Relaxed surfaces of TlAlF6 (R-3)

Miller indices refer to the conventional cell with roughly a = 5.0 Å, c = 13.7 Å. A slab's termination, or an adsorbate's site, needn't be the most stable one. Unless it was free, the lattice is the bulk crystal's, which may come from another functional.

A (01-12) slab (3 Al, 18 F and 3 Tl atoms), relaxed in r2SCAN+rVV10:
24
Lattice="4.9575 0 0 0 5.4194 0 0 0 24.9421" pbc="T T F"
F 1.68 2.464 7.264
F 3.324 4.244 8.217
F 3.978 1.752 8.253
Al 2.474 2.684 8.736
Tl 0.009 0.013 8.904
F 1.769 1.105 9.41
F 1.053 3.664 9.407
F 3.204 2.92 10.408
F 4.145 0.221 10.896
F 0.725 2.003 11.905
F 1.448 4.962 11.873
Al 0 0.442 12.471
Tl 2.479 3.152 12.471
F 4.233 4.301 13.037
F 3.509 1.342 13.069
F 0.813 0.663 14.046
F 1.754 3.384 14.534
F 3.905 2.64 15.535
F 3.189 5.199 15.532
Tl 4.949 0.872 16.038
Al 2.483 3.619 16.207
F 1.633 2.06 16.725
F 0.98 4.551 16.689
F 3.277 3.84 17.678

A (11-26) slab (7 Al, 42 F and 7 Tl atoms), relaxed in r2SCAN+rVV10:
56
Lattice="7.3448 0 0 -3.3462 7.9078 0 0 0 25.3823" pbc="T T F"
F 1.603 6.203 7.007
F -0.058 0.305 7.068
F 2.922 0.519 7.136
F 1.472 2.51 7.355
Tl 5.087 0.105 7.776
Al 1.38 0.779 7.894
F 5.314 2.139 8.06
F 4.115 4.476 8.075
F -1.731 7.173 8.825
F -0.697 4.174 8.905
Tl 1.397 3.658 9.219
Al 4.939 3.58 9.262
F 0.752 1.473 9.374
F 3.326 2.772 9.676
F 1.898 5.672 9.705
F 4.258 0.062 9.795
F 5.645 2.522 10.565
F 4.716 4.867 10.55
F 3.227 7.534 10.642
Tl -2.06 6.908 10.979
Al 1.588 6.866 11.058
F -0.037 6.15 11.282
F 1.058 3.316 11.356
F 2.097 0.921 11.544
F 4.684 0.194 12.317
F 2.328 5.77 12.263
F 3.28 2.974 12.563
Al 1.631 2.244 12.691
Tl 5.304 2.244 12.691
F -0.017 1.515 12.819
F -1.421 4.295 13.065
F -2.411 6.627 13.119
F 1.166 3.568 13.838
F 2.205 1.173 14.026
F -0.047 6.246 14.101
Al -1.672 5.531 14.325
Tl 1.976 5.488 14.404
F 4.034 4.862 14.74
F 4.963 1.967 14.817
F 2.545 7.53 14.832
F -0.995 4.427 15.587
F -0.064 1.716 15.707
F -1.982 6.724 15.678
F 2.51 3.015 16.008
Al 5.668 0.909 16.12
Tl 1.866 0.831 16.163
F 3.96 0.315 16.477
F 1.648 5.224 16.558
F 6.492 0.012 17.308
F 5.294 2.35 17.322
Al 1.883 3.709 17.489
Tl -1.824 4.383 17.606
F 1.79 1.979 18.027
F 0.34 3.969 18.246
F 3.321 4.184 18.315
F -1.687 6.193 18.376

A (11-20) slab (5 Al, 30 F and 5 Tl atoms), relaxed in r2SCAN+rVV10:
40
Lattice="5.4194 0 0 0.8843 7.2914 0 0 0 26.3293" pbc="T T F"
F 4.634 3.005 6.861
F 2.302 1.127 7.176
F 3.362 5.761 7.52
Tl 3.171 3.452 8.104
Al 3.722 7.285 8.329
F 5.358 6.731 8.723
F 1.479 4.181 9.071
F 3.346 1.503 9.299
F 2.688 6.837 9.669
F 0.463 2.077 9.847
F 4.422 4.209 9.792
Tl 5.357 0.147 10.615
Al 0.497 3.72 10.597
F 0.713 5.365 11.273
F 2.049 3.223 11.38
F 3.615 0.609 11.752
F 4.994 3.142 12.045
F 1.158 0.52 12.387
F 3.44 5.656 12.407
Al 2.71 0 13.165
Tl 3.152 3.646 13.165
F 2.863 1.635 13.922
F 5.146 6.772 13.942
F 1.31 4.149 14.284
F 2.689 6.683 14.578
F 4.255 4.068 14.95
F 5.59 1.926 15.056
Al 5.807 3.571 15.733
Tl 0.947 7.144 15.714
F 1.882 3.082 16.537
F 5.84 5.214 16.483
F 3.615 0.455 16.661
F 2.958 5.789 17.03
F 4.824 3.11 17.258
F 0.946 0.561 17.607
Al 2.581 0.006 18.001
Tl 3.133 3.84 18.226
F 2.942 1.53 18.81
F 4.002 6.165 19.154
F 1.67 4.286 19.469

A (10-10) slab (8 Al, 48 F and 8 Tl atoms), relaxed in r2SCAN+rVV10 with the first 26 atoms held:
64
Lattice="4.9575 0 0 0 13.8056 0 0 0 24.7509" pbc="T T F"
F 1.472 1.257 10.209
Al 0 2.301 10.229
Tl 0 9.204 10.229
F 1.726 5.858 10.395
F 3.197 7.947 10.376
F 4.239 1.257 11.513
F 0.753 3.345 11.493
F 3.95 5.858 11.64
Tl 2.479 0 11.66
Al 2.479 6.903 11.66
F 1.007 7.947 11.68
F 4.205 10.46 11.826
F 0.719 12.549 11.807
F 1.76 5.858 12.944
F 3.232 7.947 12.924
Tl 0 4.602 13.091
F 1.472 10.46 13.071
Al 0 11.505 13.091
F 3.486 12.549 13.111
F 3.197 3.345 13.238
F 1.726 1.257 13.258
F 4.239 10.46 14.375
F 0.753 12.549 14.356
Al 2.479 2.301 14.522
F 1.007 3.345 14.542
Tl 2.479 9.204 14.522
F 0.401 0.319 5.754
F 4.27 7.425 6.14
F 3.374 3.7 7.214
F 1.469 5.918 7.296
Al 0.124 6.924 7.457
F 1.311 11.169 7.615
Tl 0.3 13.449 7.584
F 3.189 12.717 7.727
F 0.748 8.224 8.41
F 4.115 6.161 8.632
F 3.784 10.356 8.738
Tl 2.518 4.542 8.811
F 4.323 1.22 8.914
Al 2.452 11.544 8.896
F 0.665 3.408 8.982
F 1.106 12.776 9.357
F 1.731 10.427 10.125
F 3.346 12.41 10.211
F 3.466 3.296 10.325
F 3.97 1.306 14.426
F 4.09 5.997 14.54
F 0.748 7.98 14.626
F 1.373 5.631 15.394
F 1.813 1.193 15.769
F 3.113 3.382 15.837
Tl 4.918 0.06 15.94
Al 0.027 6.864 15.855
F 3.652 8.051 16.013
F 3.321 12.246 16.119
F 1.73 10.184 16.341
F 4.247 5.691 17.024
F 1.168 7.239 17.136
Tl 2.179 4.959 17.167
Al 2.355 11.484 17.294
F 4.062 0.902 17.537
F 1.01 12.489 17.455
F 3.167 10.982 18.611
F 2.078 4.283 18.997

A (01-12) slab (5 Al, 30 F and 5 Tl atoms), relaxed in r2SCAN+rVV10 with the first 14 atoms held:
40
Lattice="4.9575 0 0 0 5.4194 0 0 0 32.2335" pbc="T T F"
F 3.486 1.319 13.039
F 4.239 4.296 13.01
F 0.753 0.661 14.096
F 1.726 3.375 14.491
F 3.95 2.718 15.548
F 3.197 5.159 15.578
Tl 0 0.884 16.117
Al 2.479 3.594 16.117
F 1.76 2.029 16.656
F 1.007 4.47 16.685
F 3.232 3.813 17.742
F 4.205 1.108 18.137
F 1.472 0.45 19.194
F 0.719 2.892 19.223
F 1.682 2.47 7.257
F 3.986 1.753 8.226
F 3.347 4.247 8.197
Al 2.492 2.691 8.72
Tl 0.024 0.021 8.895
F 1.781 1.119 9.407
F 1.085 3.682 9.406
F 3.233 2.923 10.386
F 4.172 0.224 10.886
F 0.721 2.007 11.929
F 1.466 4.982 11.904
Tl 2.492 3.149 12.441
Al 0.001 0.443 12.485
Al 4.956 1.325 19.748
Tl 2.465 4.039 19.792
F 3.491 2.206 20.33
F 4.236 5.181 20.304
F 0.785 1.545 21.347
F 1.724 4.265 21.847
F 3.177 0.65 22.827
F 3.873 3.506 22.828
Tl 4.933 1.747 23.338
Al 2.466 4.497 23.514
F 0.972 0.016 24.007
F 1.61 2.941 24.037
F 3.275 4.718 24.976
